Relaxed structures: R3m InSe(0001) on R-3m CuAlO2(01-12)

6 cells of InSe(0001) on 5 of CuAlO2(01-12), with [1-210] along [4-3-11]; the film is strained by +2.3% and −3.0% in the plane and +0.4% along its normal. The learned potential PET-MAD placed the film on the substrate, for up to three pairs of terminations. DFT then relaxed up to 6 Å on each side of the interface, with the rest of the substrate held and the rest of the film rigid, and the same atoms of each slab alone.

The interface (40 Al, 40 Cu, 36 In, 80 O and 36 Se atoms), relaxed in r2SCAN+rVV10:
232
Lattice="-5.6686 5.8806 0 -8.5029 -5.8806 0 0 0 56" pbc="T T F"
O -9.921 -3.063 6.77
O -7.087 -3.063 6.77
O -9.921 2.818 6.77
O -7.087 2.818 6.77
O -4.253 2.818 6.77
Cu -7.086 -4.849 7.258
Al -11.338 -2.09 7.335
Al -8.504 -2.09 7.335
Al -5.669 -2.09 7.335
Cu -9.92 1.032 7.258
Cu -7.086 1.032 7.258
Cu -4.251 1.032 7.258
Cu -1.417 1.032 7.258
Al -8.504 3.791 7.335
Al -5.669 3.791 7.335
O -12.755 -0.794 7.679
O -9.921 -0.794 7.679
O -7.087 -0.794 7.679
O -4.252 -0.794 7.679
O -1.418 -0.794 7.679
O -11.338 -2.34 9.168
O -8.504 -2.34 9.168
O -5.67 -2.34 9.168
O -8.504 3.541 9.168
O -5.67 3.541 9.168
Cu -8.502 -4.128 9.639
Al -12.756 -1.17 9.609
Al -9.921 -1.17 9.609
Al -7.087 -1.17 9.609
Al -4.253 -1.17 9.609
Cu -11.336 1.752 9.639
Cu -8.502 1.752 9.639
Cu -5.668 1.752 9.639
Cu -2.833 1.752 9.639
Al -7.087 4.711 9.609
O -11.338 -0.027 10.117
O -8.503 -0.027 10.117
O -5.669 -0.027 10.117
O -2.835 -0.027 10.117
O -5.669 5.853 10.117
O -9.92 -1.626 11.465
O -7.086 -1.626 11.465
O -4.252 -1.626 11.465
O -7.086 4.255 11.465
O -4.252 4.255 11.465
Cu -9.92 -3.415 11.975
Cu -7.086 -3.415 11.975
Al -11.337 -0.475 11.975
Al -8.503 -0.475 11.975
Al -5.669 -0.475 11.975
Al -2.834 -0.475 11.975
Cu -9.92 2.466 11.975
Cu -7.086 2.465 11.975
Cu -4.252 2.466 11.975
Al -5.669 5.406 11.975
O -12.754 0.677 12.493
O -9.92 0.677 12.493
O -7.086 0.677 12.493
O -4.252 0.677 12.493
O -1.417 0.677 12.493
O -11.337 -0.944 13.814
O -8.503 -0.944 13.814
O -5.669 -0.944 13.814
O -2.834 -0.944 13.814
O -5.669 4.937 13.814
Cu -11.337 -2.732 14.332
Cu -8.503 -2.732 14.332
Cu -5.669 -2.732 14.332
Al -12.754 0.208 14.332
Al -9.92 0.208 14.332
Al -7.086 0.208 14.332
Al -4.252 0.208 14.332
Al -1.417 0.208 14.332
Cu -8.503 3.149 14.332
Cu -5.669 3.149 14.332
O -8.503 -4.521 14.851
O -11.337 1.36 14.851
O -8.503 1.36 14.851
O -5.669 1.36 14.851
O -2.834 1.36 14.851
O -12.754 -0.261 16.172
O -9.92 -0.261 16.172
O -7.086 -0.261 16.172
O -4.252 -0.261 16.172
O -1.417 -0.26 16.172
Al -8.503 -4.989 16.69
Cu -9.92 -2.049 16.69
Cu -7.086 -2.049 16.69
Cu -4.252 -2.049 16.69
Al -11.337 0.891 16.69
Al -8.503 0.891 16.69
Al -5.669 0.891 16.69
Al -2.834 0.891 16.69
Cu -7.086 3.832 16.69
Cu -4.252 3.832 16.69
O -9.92 -3.838 17.208
O -7.086 -3.838 17.208
O -9.92 2.043 17.208
O -7.086 2.043 17.208
O -4.252 2.043 17.208
O -8.503 -5.458 18.53
O -11.337 0.422 18.53
O -8.503 0.422 18.53
O -5.669 0.422 18.53
O -2.834 0.423 18.53
Al -9.92 -4.306 19.048
Al -7.086 -4.306 19.048
Cu -11.337 -1.366 19.048
Cu -8.503 -1.366 19.048
Cu -5.669 -1.366 19.048
Cu -2.834 -1.366 19.048
Al -9.92 1.574 19.048
Al -7.086 1.574 19.048
Al -4.252 1.574 19.048
Cu -5.669 4.515 19.048
O -8.502 -3.155 19.564
O -5.669 -3.156 19.561
O -8.503 2.724 19.56
O -5.668 2.725 19.561
O -2.833 2.727 19.563
O -7.085 -4.756 20.908
O -9.92 1.119 20.909
O -7.086 1.121 20.909
O -4.249 1.127 20.908
O -1.418 1.126 20.909
Al -8.502 -3.615 21.416
Al -5.67 -3.617 21.409
Cu -12.754 -0.655 21.375
Cu -9.915 -0.66 21.387
Cu -7.084 -0.66 21.387
Cu -4.252 -0.658 21.371
Cu -1.42 -0.658 21.372
Al -8.503 2.262 21.409
Al -5.668 2.265 21.41
Al -2.832 2.272 21.413
O -4.254 -2.45 21.843
O -7.086 3.433 21.848
O -9.915 -2.446 21.871
O -7.085 -2.449 21.865
O -4.252 3.442 21.857
O -8.498 -4.005 23.337
O -11.332 1.885 23.34
O -5.67 1.897 23.329
O -2.839 1.897 23.335
O -8.503 1.889 23.351
Al -9.913 -2.718 23.699
Al -7.078 -2.712 23.692
Al -4.256 -2.693 23.662
Cu -2.843 0.083 23.733
Al -7.091 3.184 23.67
Al -4.251 3.187 23.678
Cu -8.506 -5.821 23.771
Cu -11.327 0.063 23.774
Cu -8.498 0.061 23.79
Cu -5.668 0.079 23.771
O -5.663 -1.708 24.226
O -2.845 -1.694 24.174
O -5.677 4.154 24.248
O -11.328 -1.726 24.25
O -8.493 -1.742 24.258
Se -9.876 -4.1 26.909
Se -8.948 -0.146 26.934
Se -5.141 0.794 26.892
Se -6.114 -3.168 26.988
Se -12.726 -1.155 27.031
Se -7.962 3.679 27.068
In -10.496 -1.854 28.223
In -6.739 -0.875 28.187
In -2.953 0.099 28.211
In -7.709 -4.81 28.276
In -9.579 2.023 28.296
In -5.744 2.994 28.288
In -7.685 -4.808 31.046
In -10.503 -1.872 31.019
In -6.729 -0.884 31.006
In -2.952 0.098 31.017
In -5.781 3.021 31.05
In -9.572 2.046 31.055
Se -9.878 -4.111 32.307
Se -6.099 -3.131 32.307
Se -12.712 -1.171 32.307
Se -8.933 -0.191 32.307
Se -5.154 0.789 32.307
Se -7.989 3.73 32.307
Se -8.303 -2.464 35.423
Se -4.523 -1.484 35.423
Se -0.744 -0.504 35.423
Se -11.137 0.476 35.423
Se -7.358 1.456 35.423
Se -3.579 2.437 35.423
In -9.879 -4.143 36.701
In -6.1 -3.163 36.701
In -12.713 -1.202 36.701
In -8.934 -0.222 36.701
In -5.155 0.758 36.701
In -7.989 3.698 36.701
In -9.88 -4.154 39.491
In -6.101 -3.174 39.491
In -12.714 -1.214 39.491
In -8.935 -0.234 39.491
In -5.156 0.746 39.491
In -7.99 3.687 39.491
Se -8.303 -2.478 40.769
Se -4.524 -1.498 40.769
Se -11.138 0.463 40.769
Se -7.359 1.443 40.769
Se -3.58 2.423 40.769
Se -6.414 5.363 40.769
Se -7.673 -4.751 43.885
Se -10.507 -1.811 43.885
Se -6.728 -0.831 43.885
Se -2.949 0.15 43.885
Se -9.562 2.11 43.885
Se -5.783 3.09 43.885
In -8.304 -2.509 45.163
In -4.525 -1.529 45.163
In -11.139 0.431 45.163
In -7.36 1.411 45.163
In -3.58 2.391 45.163
In -6.415 5.332 45.163
In -8.297 -2.504 47.954
In -4.518 -1.524 47.954
In -11.131 0.436 47.954
In -7.352 1.416 47.954
In -3.573 2.396 47.954
In -6.407 5.337 47.954
Se -7.665 -4.747 49.235
Se -10.5 -1.807 49.235
Se -6.721 -0.827 49.235
Se -2.941 0.154 49.235
Se -9.555 2.114 49.235
Se -5.776 3.094 49.235

The strained slab of R3m InSe(0001) alone (36 In and 36 Se atoms), relaxed in r2SCAN+rVV10:
72
Lattice="-5.6686 5.8806 0 -8.5029 -5.8806 0 0 0 35.84" pbc="T T F"
Se -9.868 -4.11 6.783
Se -6.09 -3.13 6.783
Se -12.703 -1.17 6.782
Se -8.922 -0.188 6.782
Se -5.145 0.791 6.782
Se -7.98 3.731 6.782
In -7.666 -4.809 8.063
In -10.5 -1.867 8.063
In -6.721 -0.888 8.063
In -2.943 0.093 8.063
In -9.556 2.054 8.064
In -5.777 3.033 8.063
In -7.674 -4.813 10.855
In -10.508 -1.873 10.856
In -6.73 -0.893 10.855
In -2.951 0.087 10.855
In -9.565 2.048 10.856
In -5.785 3.028 10.855
Se -9.877 -4.113 12.13
Se -6.098 -3.133 12.13
Se -12.712 -1.173 12.13
Se -8.933 -0.193 12.13
Se -5.154 0.787 12.13
Se -7.988 3.727 12.13
Se -8.302 -2.466 15.246
Se -4.523 -1.486 15.246
Se -0.744 -0.506 15.246
Se -11.136 0.474 15.246
Se -7.357 1.454 15.246
Se -3.578 2.434 15.246
In -9.878 -4.145 16.524
In -6.099 -3.165 16.524
In -12.713 -1.204 16.524
In -8.934 -0.224 16.524
In -5.155 0.756 16.524
In -7.989 3.696 16.524
In -9.879 -4.156 19.314
In -6.1 -3.176 19.314
In -12.713 -1.216 19.314
In -8.934 -0.236 19.314
In -5.155 0.744 19.314
In -7.99 3.684 19.314
Se -8.303 -2.48 20.592
Se -4.524 -1.5 20.592
Se -11.137 0.46 20.592
Se -7.358 1.44 20.592
Se -3.579 2.421 20.592
Se -6.413 5.361 20.592
Se -7.672 -4.753 23.708
Se -10.506 -1.813 23.708
Se -6.727 -0.833 23.708
Se -2.948 0.147 23.708
Se -9.562 2.108 23.708
Se -5.783 3.088 23.708
In -8.304 -2.511 24.986
In -4.525 -1.531 24.986
In -11.138 0.429 24.986
In -7.359 1.409 24.986
In -3.58 2.389 24.986
In -6.414 5.33 24.986
In -8.296 -2.506 27.777
In -4.517 -1.526 27.777
In -11.131 0.434 27.777
In -7.352 1.414 27.777
In -3.572 2.394 27.777
In -6.407 5.335 27.777
Se -7.665 -4.749 29.058
Se -10.499 -1.809 29.058
Se -6.72 -0.829 29.058
Se -2.941 0.151 29.058
Se -9.554 2.112 29.058
Se -5.775 3.092 29.058
